Relaxed structures from a DFT study of a stack of monoclinic HfO2(010) between TiN(001) electrodes

They can include metastable forms and reference structures, such as a clean host or a free molecule. Learned potentials proposed many of the starting structures, and made any amorphous part.

A periodic cell (Hf56N60O112Ti60), relaxed in r2SCAN:
288
Lattice="10.59 0 0 3.6134 10.0883 0 0.1023 0.1834 29.9502" pbc="T T T"
Ti 3.293 1.371 0.029
Ti 8.027 4.885 0.028
N 5.958 5.29 0.02
Ti 3.891 5.792 0
N 12.419 6.143 0.025
Ti 6.279 7.395 0.025
Ti 8.65 9.085 0.013
N 6.577 9.464 0.018
N 9.414 0.232 0.066
Ti 7.374 0.647 0.053
N 5.308 1.075 0.067
Ti 9.7 2.347 0.074
Ti 5.705 3.162 0.059
Ti 1.478 4.101 0.067
N 10.71 8.652 0.067
Ti 4.477 9.825 0.069
Ti 12.695 8.237 0.165
N 7.377 0.666 2.14
N 3.266 1.494 2.087
Ti 1.21 1.914 2.094
N 9.745 2.356 2.119
Ti 7.695 2.78 2.125
N 5.639 3.185 2.11
Ti 3.581 3.616 2.069
N 1.523 4.02 2.113
Ti 10.066 4.466 2.113
N 8.006 4.873 2.105
Ti 5.952 5.293 2.111
N 3.895 5.704 2.097
Ti 12.42 6.109 2.141
N 10.371 6.552 2.127
Ti 8.315 6.969 2.114
N 6.27 7.376 2.103
Ti 4.224 7.787 2.092
N 12.736 8.229 2.132
N 8.622 9.064 2.131
Ti 6.584 9.472 2.127
N 4.512 9.9 2.116
Ti 9.427 0.265 2.155
Ti 5.316 1.07 2.155
Ti 10.656 8.645 2.168
N 9.432 0.244 4.237
N 5.322 1.085 4.241
Ti 3.265 1.508 4.213
N 1.213 1.921 4.201
Ti 9.747 2.35 4.221
N 7.69 2.771 4.235
Ti 5.632 3.198 4.202
N 3.581 3.6 4.214
Ti 1.525 4.029 4.215
N 10.059 4.449 4.247
Ti 8.005 4.871 4.246
N 5.949 5.281 4.23
Ti 3.899 5.695 4.24
N 12.429 6.125 4.248
N 8.317 6.966 4.25
Ti 6.261 7.373 4.242
N 4.206 7.8 4.211
Ti 12.736 8.228 4.249
N 6.57 9.484 4.236
Ti 4.511 9.9 4.215
Ti 7.383 0.669 4.263
Ti 10.366 6.549 4.278
N 10.68 8.654 4.269
Ti 8.631 9.053 4.261
Ti 9.448 0.252 6.328
Ti 5.323 1.107 6.326
N 3.267 1.5 6.323
Ti 1.225 1.936 6.29
N 9.746 2.346 6.327
Ti 7.671 2.779 6.341
Ti 3.58 3.587 6.337
N 1.529 4.023 6.338
N 3.892 5.694 6.341
N 6.26 7.371 6.337
Ti 4.21 7.792 6.322
N 12.743 8.233 6.339
N 4.517 9.905 6.316
N 7.384 0.673 6.367
N 5.626 3.186 6.383
Ti 10.059 4.444 6.396
N 7.996 4.862 6.359
Ti 5.94 5.263 6.352
Ti 12.426 6.121 6.37
N 10.375 6.548 6.36
Ti 8.324 6.957 6.399
Ti 10.671 8.654 6.396
N 8.628 9.078 6.354
Ti 6.575 9.481 6.357
Ti 7.392 0.791 8.423
Ti 3.25 1.517 8.392
N 1.224 1.926 8.364
Ti 9.797 2.281 8.382
Ti 1.552 3.977 8.393
Ti 7.926 4.763 8.413
Ti 3.902 5.686 8.404
Ti 10.42 6.531 8.387
Ti 6.188 7.35 8.383
N 4.208 7.8 8.403
Ti 12.823 8.284 8.378
Ti 8.613 9.173 8.374
Ti 4.511 9.923 8.371
N 9.463 0.249 8.482
N 5.326 1.092 8.457
N 7.672 2.773 8.458
N 3.545 3.58 8.468
N 8.346 6.959 8.547
N 6.571 9.457 8.536
Ti 5.571 3.143 8.611
N 10.051 4.434 8.584
N 5.933 5.263 8.563
N 12.438 6.158 8.558
N 10.668 8.681 8.556
O 3.196 1.332 10.444
O 7.714 0.641 10.549
O 9.931 2.253 10.48
O 3.848 5.626 10.503
O 6.38 7.317 10.501
O 4.511 9.886 10.458
O 5.235 3.34 10.623
O 12.102 4.236 10.603
O 7.978 4.921 10.595
O 12.65 8.347 10.565
O 10.442 6.571 10.686
Hf 8.336 6.902 10.692
O 8.581 8.985 10.717
Hf 10.648 8.951 10.709
Hf 10.007 4.155 10.767
Hf 6.42 9.494 10.757
Hf 12.626 6.302 10.862
Hf 9.703 0.334 11.156
Hf 5.72 5.231 11.258
Hf 3.223 3.058 11.364
O 5.274 6.661 12.608
O 1.688 2.687 12.714
O 9.708 4.201 12.802
O 4.13 4.271 12.829
O 10.992 9.004 12.79
O 6.292 9.338 12.823
O 9.329 1.389 12.92
O 4.194 1.713 12.879
O 6.761 4.279 12.889
O 12.576 6.159 12.858
O 8.526 6.818 12.855
O 3.343 9.106 12.858
Hf 4.815 8.06 13.785
Hf 10.732 2.723 13.853
Hf 5.445 3.021 13.866
Hf 9.903 7.825 13.99
Hf 8.241 5.023 14.12
Hf 3.75 0.281 14.249
Hf 2.895 5.174 14.301
Hf 12.702 9.96 14.287
O 5.569 1.185 14.88
O 9.983 6.117 14.927
O 10.759 1.034 14.984
O 4.485 6.264 15.014
O 1.5 3.807 15.233
O 8.592 8.842 15.15
O 6.831 3.764 15.347
O 4.21 3.721 15.392
O 9.434 3.712 15.369
O 11.25 8.741 15.379
O 5.988 8.871 15.35
O 3.326 8.72 15.469
O 7.294 6.254 15.582
O 8.178 1.14 15.712
O 2.822 1.247 15.68
O 12.572 6.204 15.812
Hf 6.465 0.149 16.387
Hf 10.883 5.113 16.434
Hf 5.591 5.196 16.374
Hf 4.729 10.159 16.474
Hf 8.169 2.878 16.839
Hf 7.32 7.917 16.805
Hf 2.874 2.917 16.874
Hf 12.622 7.902 16.916
O 1.15 1.849 17.514
O 6.439 1.834 17.514
O 5.632 6.898 17.51
O 10.867 6.857 17.544
O 8.754 9.297 17.777
O 4.309 4.299 17.882
O 9.595 4.259 17.892
O 3.467 9.322 17.945
O 1.661 4.28 17.961
O 6.95 4.289 17.958
O 6.128 9.327 17.963
O 11.395 9.322 17.994
O 3.8 1.845 18.315
O 9.07 1.826 18.349
O 8.237 6.868 18.308
O 2.958 6.872 18.383
Hf 5.543 2.915 19.003
Hf 10.81 2.887 19.017
Hf 4.697 7.925 19.033
Hf 9.958 7.933 18.995
Hf 8.235 5.124 19.439
Hf 7.399 10.196 19.424
Hf 2.959 5.135 19.462
Hf 12.674 10.19 19.457
O 5.534 1.161 20.096
O 10.807 1.157 20.092
O 4.697 6.183 20.101
O 9.965 6.202 20.111
O 6.829 3.742 20.475
O 1.529 3.757 20.46
O 5.959 8.816 20.462
O 8.605 8.815 20.53
O 11.246 8.796 20.499
O 9.462 3.74 20.556
O 4.187 3.752 20.572
O 3.318 8.801 20.566
O 2.886 1.152 20.904
O 7.305 6.202 20.89
O 12.648 6.201 20.949
O 8.168 1.149 20.973
Hf 1.122 0.151 21.59
Hf 5.619 5.139 21.607
Hf 10.896 5.146 21.574
Hf 10.04 10.216 21.61
Hf 2.902 2.85 22.047
Hf 7.315 7.918 21.994
Hf 12.628 7.942 22.029
Hf 8.229 2.857 22.111
O 1.161 1.869 22.682
O 10.931 6.836 22.744
O 5.581 6.887 22.701
O 6.463 1.801 22.821
O 9.612 4.348 23.028
O 1.752 4.262 23.096
O 4.322 4.285 23.108
O 6.947 4.251 23.104
O 6.127 9.342 23.072
O 8.732 9.345 23.083
O 11.408 9.31 23.122
O 3.449 9.403 23.055
O 8.253 6.864 23.43
O 9.275 1.834 23.544
O 3.741 1.833 23.604
O 2.953 6.967 23.59
Hf 10.886 3.051 24.211
Hf 9.943 7.908 24.167
Hf 4.71 8.11 24.165
Hf 5.468 2.903 24.274
Hf 3.004 5.215 24.548
Hf 8.175 5.155 24.598
Hf 7.345 10.075 24.631
Hf 12.619 10.109 24.655
O 5.202 1.25 25.528
O 11.863 4.801 25.462
O 4.732 6.556 25.527
O 0.91 1.84 25.636
O 9.374 3.78 25.627
O 6.798 3.918 25.605
O 9.622 6.352 25.579
O 8.559 8.72 25.593
O 11.151 8.882 25.571
O 5.866 9.066 25.614
O 4.137 3.959 25.719
O 3.3 8.866 25.692
O 7.975 1.352 25.765
Hf 10.004 10.151 26.628
Hf 6.033 5.431 26.918
Hf 10.525 4.861 27.048
Hf 7.913 2.861 27.221
Hf 8.494 7.27 27.236
Hf 4.559 8.123 27.228
Hf 1.162 1.822 27.626
O 8.129 5.063 27.732
O 3.186 1.811 27.798
Hf 3.718 3.739 27.776
O 4.12 5.92 27.849
O 6.434 7.36 27.753
O 9.877 2.797 27.884
O 5.836 3.51 27.889
O 1.642 4.033 27.881
O 10.384 6.65 27.929
O 4.5 9.985 27.936
O 8.906 9.156 27.985
O 7.337 1.076 28.059
N 4.28 7.988 29.755
N 1.287 2.06 29.891
N 7.807 2.971 29.899
N 3.689 3.784 29.89
N 10.165 4.648 29.944
Ti 10.498 6.749 29.945
N 8.418 7.151 29.875
